Relaxed surfaces of Rh4Al3Mo23 (P4/nmm)

Miller indices refer to the conventional cell with roughly a = 3.1 Å, c = 93.3 Å. A slab's termination, or an adsorbate's site, needn't be the most stable one. Unless it was free, the lattice is the bulk crystal's, which may come from another functional.

A (001) slab (6 Al, 46 Mo and 8 Rh atoms), relaxed in r2SCAN:
60
Lattice="3.1245 0 0 0 3.1245 0 0 0 106.125" pbc="T T F"
Rh 2.343 2.343 7.377
Al 0.781 0.781 8.548
Rh 2.343 2.343 10.133
Al 0.781 0.781 11.511
Rh 2.343 2.343 12.988
Al 0.781 0.781 14.418
Rh 2.343 2.343 15.861
Mo 0.781 0.781 17.506
Mo 2.343 2.343 19.005
Mo 0.781 0.781 20.591
Mo 2.343 2.343 22.168
Mo 0.781 0.781 23.765
Mo 2.343 2.343 25.336
Mo 0.781 0.781 26.929
Mo 2.343 2.343 28.506
Mo 0.781 0.781 30.095
Mo 2.343 2.343 31.676
Mo 0.781 0.781 33.26
Mo 2.343 2.343 34.844
Mo 0.781 0.781 36.429
Mo 2.343 2.343 38.014
Mo 0.781 0.781 39.597
Mo 2.343 2.343 41.182
Mo 0.781 0.781 42.765
Mo 2.343 2.343 44.351
Mo 0.781 0.781 45.933
Mo 2.343 2.343 47.519
Mo 0.781 0.781 49.101
Mo 2.343 2.343 50.687
Mo 0.781 0.781 52.27
Mo 2.343 2.343 53.855
Mo 0.781 0.781 55.438
Mo 2.343 2.343 57.024
Mo 0.781 0.781 58.606
Mo 2.343 2.343 60.192
Mo 0.781 0.781 61.774
Mo 2.343 2.343 63.36
Mo 0.781 0.781 64.943
Mo 2.343 2.343 66.528
Mo 0.781 0.781 68.111
Mo 2.343 2.343 69.697
Mo 0.781 0.781 71.281
Mo 2.343 2.343 72.865
Mo 0.781 0.781 74.449
Mo 2.343 2.343 76.03
Mo 0.781 0.781 77.619
Mo 2.343 2.343 79.196
Mo 0.781 0.781 80.789
Mo 2.343 2.343 82.36
Mo 0.781 0.781 83.958
Mo 2.343 2.343 85.534
Mo 0.781 0.781 87.12
Mo 2.343 2.343 88.619
Rh 0.781 0.781 90.264
Al 2.343 2.343 91.707
Rh 0.781 0.781 93.137
Al 2.343 2.343 94.614
Rh 0.781 0.781 95.992
Al 2.343 2.343 97.577
Rh 0.781 0.781 98.748

A (001) slab with Mo46Rh2 beyond the crystal's formula (6 Al, 92 Mo and 10 Rh atoms), relaxed in r2SCAN:
108
Lattice="3.1245 0 0 0 3.1245 0 0 0 182.3215" pbc="T T F"
Rh 2.343 2.343 7.548
Mo 0.781 0.781 8.847
Mo 2.343 2.343 10.43
Mo 0.781 0.781 11.988
Mo 2.343 2.343 13.61
Mo 0.781 0.781 15.169
Mo 2.343 2.343 16.768
Mo 0.781 0.781 18.338
Mo 2.343 2.343 19.938
Mo 0.781 0.781 21.511
Mo 2.343 2.343 23.106
Mo 0.781 0.781 24.68
Mo 2.343 2.343 26.274
Mo 0.781 0.781 27.851
Mo 2.343 2.343 29.442
Mo 0.781 0.781 31.02
Mo 2.343 2.343 32.611
Mo 0.781 0.781 34.19
Mo 2.343 2.343 35.779
Mo 0.781 0.781 37.36
Mo 2.343 2.343 38.948
Mo 0.781 0.781 40.53
Mo 2.343 2.343 42.117
Mo 0.781 0.781 43.699
Mo 2.343 2.343 45.286
Mo 0.781 0.781 46.868
Mo 2.343 2.343 48.455
Mo 0.781 0.781 50.037
Mo 2.343 2.343 51.624
Mo 0.781 0.781 53.206
Mo 2.343 2.343 54.793
Mo 0.781 0.781 56.376
Mo 2.343 2.343 57.961
Mo 0.781 0.781 59.545
Mo 2.343 2.343 61.131
Mo 0.781 0.781 62.715
Mo 2.343 2.343 64.3
Mo 0.781 0.781 65.885
Mo 2.343 2.343 67.466
Mo 0.781 0.781 69.056
Mo 2.343 2.343 70.633
Mo 0.781 0.781 72.227
Mo 2.343 2.343 73.798
Mo 0.781 0.781 75.396
Mo 2.343 2.343 76.973
Mo 0.781 0.781 78.56
Mo 2.343 2.343 80.059
Rh 0.781 0.781 81.706
Al 2.343 2.343 83.147
Rh 0.781 0.781 84.581
Al 2.343 2.343 86.051
Rh 0.781 0.781 87.446
Al 2.343 2.343 88.998
Rh 0.781 0.781 90.267
Rh 2.343 2.343 92.054
Al 0.781 0.781 93.324
Rh 2.343 2.343 94.875
Al 0.781 0.781 96.271
Rh 2.343 2.343 97.74
Al 0.781 0.781 99.174
Rh 2.343 2.343 100.616
Mo 0.781 0.781 102.263
Mo 2.343 2.343 103.762
Mo 0.781 0.781 105.349
Mo 2.343 2.343 106.925
Mo 0.781 0.781 108.523
Mo 2.343 2.343 110.095
Mo 0.781 0.781 111.688
Mo 2.343 2.343 113.266
Mo 0.781 0.781 114.855
Mo 2.343 2.343 116.437
Mo 0.781 0.781 118.022
Mo 2.343 2.343 119.606
Mo 0.781 0.781 121.191
Mo 2.343 2.343 122.776
Mo 0.781 0.781 124.36
Mo 2.343 2.343 125.946
Mo 0.781 0.781 127.529
Mo 2.343 2.343 129.115
Mo 0.781 0.781 130.698
Mo 2.343 2.343 132.284
Mo 0.781 0.781 133.867
Mo 2.343 2.343 135.453
Mo 0.781 0.781 137.036
Mo 2.343 2.343 138.623
Mo 0.781 0.781 140.205
Mo 2.343 2.343 141.792
Mo 0.781 0.781 143.374
Mo 2.343 2.343 144.961
Mo 0.781 0.781 146.542
Mo 2.343 2.343 148.131
Mo 0.781 0.781 149.711
Mo 2.343 2.343 151.301
Mo 0.781 0.781 152.879
Mo 2.343 2.343 154.471
Mo 0.781 0.781 156.047
Mo 2.343 2.343 157.642
Mo 0.781 0.781 159.216
Mo 2.343 2.343 160.811
Mo 0.781 0.781 162.384
Mo 2.343 2.343 163.984
Mo 0.781 0.781 165.553
Mo 2.343 2.343 167.153
Mo 0.781 0.781 168.712
Mo 2.343 2.343 170.333
Mo 0.781 0.781 171.891
Mo 2.343 2.343 173.475
Rh 0.781 0.781 174.774

A (001) slab with Al2Mo46Rh2 beyond the crystal's formula (8 Al, 92 Mo and 10 Rh atoms), relaxed in r2SCAN:
110
Lattice="3.1245 0 0 0 3.1245 0 0 0 185.2033" pbc="T T F"
Al 0.781 0.781 7.477
Rh 2.343 2.343 8.578
Mo 0.781 0.781 10.414
Mo 2.343 2.343 11.882
Mo 0.781 0.781 13.479
Mo 2.343 2.343 15.045
Mo 0.781 0.781 16.649
Mo 2.343 2.343 18.216
Mo 0.781 0.781 19.812
Mo 2.343 2.343 21.386
Mo 0.781 0.781 22.977
Mo 2.343 2.343 24.557
Mo 0.781 0.781 26.143
Mo 2.343 2.343 27.725
Mo 0.781 0.781 29.311
Mo 2.343 2.343 30.895
Mo 0.781 0.781 32.48
Mo 2.343 2.343 34.064
Mo 0.781 0.781 35.648
Mo 2.343 2.343 37.233
Mo 0.781 0.781 38.816
Mo 2.343 2.343 40.402
Mo 0.781 0.781 41.985
Mo 2.343 2.343 43.571
Mo 0.781 0.781 45.153
Mo 2.343 2.343 46.739
Mo 0.781 0.781 48.322
Mo 2.343 2.343 49.908
Mo 0.781 0.781 51.49
Mo 2.343 2.343 53.076
Mo 0.781 0.781 54.659
Mo 2.343 2.343 56.245
Mo 0.781 0.781 57.827
Mo 2.343 2.343 59.412
Mo 0.781 0.781 60.996
Mo 2.343 2.343 62.581
Mo 0.781 0.781 64.165
Mo 2.343 2.343 65.749
Mo 0.781 0.781 67.334
Mo 2.343 2.343 68.915
Mo 0.781 0.781 70.504
Mo 2.343 2.343 72.081
Mo 0.781 0.781 73.674
Mo 2.343 2.343 75.245
Mo 0.781 0.781 76.842
Mo 2.343 2.343 78.418
Mo 0.781 0.781 80.005
Mo 2.343 2.343 81.503
Rh 0.781 0.781 83.149
Al 2.343 2.343 84.591
Rh 0.781 0.781 86.025
Al 2.343 2.343 87.494
Rh 0.781 0.781 88.889
Al 2.343 2.343 90.44
Rh 0.781 0.781 91.709
Rh 2.343 2.343 93.495
Al 0.781 0.781 94.764
Rh 2.343 2.343 96.314
Al 0.781 0.781 97.709
Rh 2.343 2.343 99.178
Al 0.781 0.781 100.612
Rh 2.343 2.343 102.054
Mo 0.781 0.781 103.701
Mo 2.343 2.343 105.198
Mo 0.781 0.781 106.785
Mo 2.343 2.343 108.361
Mo 0.781 0.781 109.959
Mo 2.343 2.343 111.529
Mo 0.781 0.781 113.123
Mo 2.343 2.343 114.699
Mo 0.781 0.781 116.288
Mo 2.343 2.343 117.869
Mo 0.781 0.781 119.454
Mo 2.343 2.343 121.038
Mo 0.781 0.781 122.622
Mo 2.343 2.343 124.207
Mo 0.781 0.781 125.791
Mo 2.343 2.343 127.376
Mo 0.781 0.781 128.959
Mo 2.343 2.343 130.545
Mo 0.781 0.781 132.127
Mo 2.343 2.343 133.713
Mo 0.781 0.781 135.296
Mo 2.343 2.343 136.881
Mo 0.781 0.781 138.464
Mo 2.343 2.343 140.05
Mo 0.781 0.781 141.633
Mo 2.343 2.343 143.218
Mo 0.781 0.781 144.801
Mo 2.343 2.343 146.387
Mo 0.781 0.781 147.97
Mo 2.343 2.343 149.556
Mo 0.781 0.781 151.139
Mo 2.343 2.343 152.723
Mo 0.781 0.781 154.308
Mo 2.343 2.343 155.892
Mo 0.781 0.781 157.478
Mo 2.343 2.343 159.06
Mo 0.781 0.781 160.647
Mo 2.343 2.343 162.226
Mo 0.781 0.781 163.818
Mo 2.343 2.343 165.391
Mo 0.781 0.781 166.988
Mo 2.343 2.343 168.555
Mo 0.781 0.781 170.158
Mo 2.343 2.343 171.724
Mo 0.781 0.781 173.321
Mo 2.343 2.343 174.79
Rh 0.781 0.781 176.625
Al 2.343 2.343 177.726
